Relaxed surfaces of TeRh4Zn6Pd4 (P4mm)

Miller indices refer to the conventional cell with roughly a = 4.2 Å, c = 12.2 Å. A slab's termination, or an adsorbate's site, needn't be the most stable one. Unless it was free, the lattice is the bulk crystal's, which may come from another functional.

A (001) slab (4 Pd, 4 Rh, 1 Te and 6 Zn atoms), relaxed in r2SCAN with the first 9 atoms held:
15
Lattice="4.2381 0 0 0 4.2381 0 0 0 24.9253" pbc="T T F"
Te 0 0 5.903
Rh 2.119 0 7.439
Rh 0 2.119 7.439
Zn 2.119 2.119 8.872
Zn 0 0 9.001
Pd 2.119 0 10.475
Pd 0 2.119 10.475
Zn 0 0 12.036
Zn 2.119 2.119 12.031
Rh 2.119 0 13.486
Rh 0 2.119 13.486
Zn 0 0 14.973
Zn 2.119 2.119 14.974
Pd 2.119 0 16.405
Pd 0 2.119 16.405

A (001) slab with H added as an adsorbate (1 H, 8 Pd, 8 Rh, 2 Te and 12 Zn atoms), relaxed in r2SCAN with the first 18 atoms held:
31
Lattice="4.2381 4.2381 0 -4.2381 4.2381 0 0 0 24.9253" pbc="T T F"
Te 0 0 5.903
Te 0 4.238 5.903
Rh 0 2.119 7.439
Rh -2.119 4.238 7.439
Rh 2.119 4.238 7.439
Rh 0 6.357 7.439
Zn -2.119 2.119 8.872
Zn 2.119 2.119 8.872
Zn 0 0 9.001
Zn 0 4.238 9.001
Pd 0 2.119 10.475
Pd -2.119 4.238 10.475
Pd 2.119 4.238 10.475
Pd 0 6.357 10.475
Zn 0 0 12.036
Zn -2.119 2.119 12.031
Zn 2.119 2.119 12.031
Zn 0 4.238 12.036
Rh -0.001 2.122 13.495
Rh -2.116 4.237 13.495
Rh 2.11 4.244 13.477
Rh 0.006 6.348 13.477
Zn 2.125 2.125 14.973
Zn 0.005 4.243 14.989
Zn 4.23 4.23 14.969
Zn 2.112 6.35 14.988
Pd 0.001 2.114 16.41
Pd -2.124 4.24 16.41
Pd 2.136 4.218 16.473
Pd -0.02 6.374 16.473
H 3.176 3.176 17.396

A (001) slab with H added as an adsorbate (1 H, 8 Pd, 8 Rh, 2 Te and 12 Zn atoms), relaxed in r2SCAN with the first 18 atoms held:
31
Lattice="4.2381 4.2381 0 -4.2381 4.2381 0 0 0 24.9253" pbc="T T F"
Te 0 0 5.903
Te 0 4.238 5.903
Rh 0 2.119 7.439
Rh -2.119 4.238 7.439
Rh 2.119 4.238 7.439
Rh 0 6.357 7.439
Zn -2.119 2.119 8.872
Zn 2.119 2.119 8.872
Zn 0 0 9.001
Zn 0 4.238 9.001
Pd 0 2.119 10.475
Pd -2.119 4.238 10.475
Pd 2.119 4.238 10.475
Pd 0 6.357 10.475
Zn 0 0 12.036
Zn -2.119 2.119 12.031
Zn 2.119 2.119 12.031
Zn 0 4.238 12.036
Rh -0.02 2.121 13.486
Rh -2.119 4.218 13.479
Rh 2.119 4.257 13.49
Rh 0.02 6.359 13.486
Zn 2.119 2.124 14.905
Zn -2.119 2.128 15.047
Zn -4.232 4.239 14.987
Zn -0.006 4.239 14.987
Pd 2.119 4.229 16.423
Pd 0.084 2.123 16.45
Pd -2.119 4.296 16.474
Pd -0.084 6.361 16.45
H -2.119 5.986 16.992

A (001) slab with H added as an adsorbate (1 H, 8 Pd, 8 Rh, 2 Te and 12 Zn atoms), relaxed in r2SCAN with the first 20 atoms held:
31
Lattice="4.2381 4.2381 0 -4.2381 4.2381 0 0 0 24.9253" pbc="T T F"
Pd 0 2.119 6.017
Pd -2.119 4.238 6.017
Pd 2.119 4.238 6.017
Pd 0 6.357 6.017
Zn 0 0 7.449
Zn -2.119 2.119 7.449
Zn 2.119 2.119 7.449
Zn 0 4.238 7.449
Rh 0 2.119 8.936
Rh -2.119 4.238 8.936
Rh 2.119 4.238 8.936
Rh 0 6.357 8.936
Zn 0 0 10.389
Zn -2.119 2.119 10.395
Zn 2.119 2.119 10.395
Zn 0 4.238 10.389
Pd 0 2.119 11.95
Pd -2.119 4.238 11.95
Pd 2.119 4.238 11.95
Pd 0 6.357 11.95
Zn 2.119 2.129 13.459
Zn -4.227 4.232 13.461
Zn -0.011 4.232 13.461
Zn -2.119 2.129 13.594
Rh 0.052 2.115 15.044
Rh 2.119 4.234 14.998
Rh -0.052 6.353 15.044
Rh -2.119 4.273 15.087
H -2.119 5.968 15.378
Te 0.054 4.222 16.608
Te 4.184 4.222 16.608
